Relaxed crystal structures

ZnTi4N3 (Cmcm), relaxed in r2SCAN:
{"group": "Cmcm", "cell": {"a": 2.987, "b": 28.171, "c": 4.196}, "sites": [["Ti", "4c", 0, 0.0648, 0.25], ["Ti", "4c", 0, 0.3798, 0.25], ["Ti", "4c", 0, 0.168, 0.25], ["Ti", "4c", 0, 0.277, 0.25], ["Zn", "4c", 0, 0.4771, 0.25], ["N", "4c", 0, 0.615, 0.25], ["N", "4c", 0, 0.8294, 0.25], ["N", "4c", 0, 0.7234, 0.25]]}
